Relaxed crystal structures

AgMgInSe3 (Cm), relaxed in HSE06:
{"group": "Cm", "cell": {"a": 14.196, "b": 4.255, "c": 6.095, "beta": 115.61}, "sites": [["Ag", "2a", 0, 0, 0], ["Mg", "2a", 0.337, 0, 0.3375], ["In", "2a", 0.6661, 0, 0.6506], ["Se", "2a", 0.1727, 0, 0.9155], ["Se", "2a", 0.4985, 0, 0.2576], ["Se", "2a", 0.8308, 0, 0.5694]]}

AgMgInSe3 (C2221), relaxed in HSE06:
{"group": "C222_1", "cell": {"a": 6.15, "b": 17.724, "c": 6.072}, "sites": [["Ag", "4b", 0, 0.911, 0.25], ["Mg", "4b", 0, 0.2515, 0.25], ["In", "4b", 0, 0.5824, 0.25], ["Se", "4a", 0.7477, 0, 0], ["Se", "8c", 0.2566, 0.8298, 0.9885]]}

Mg3Te2Se (Cmc21), relaxed in HSE06:
{"group": "Cmc2_1", "cell": {"a": 13.419, "b": 7.702, "c": 7.225}, "sites": [["Mg", "4a", 0, 0.3529, 0.012], ["Mg", "8b", 0.1575, 0.8254, 0.9834], ["Se", "4a", 0, 0.3375, 0.3712], ["Te", "8b", 0.1637, 0.8276, 0.3705]]}
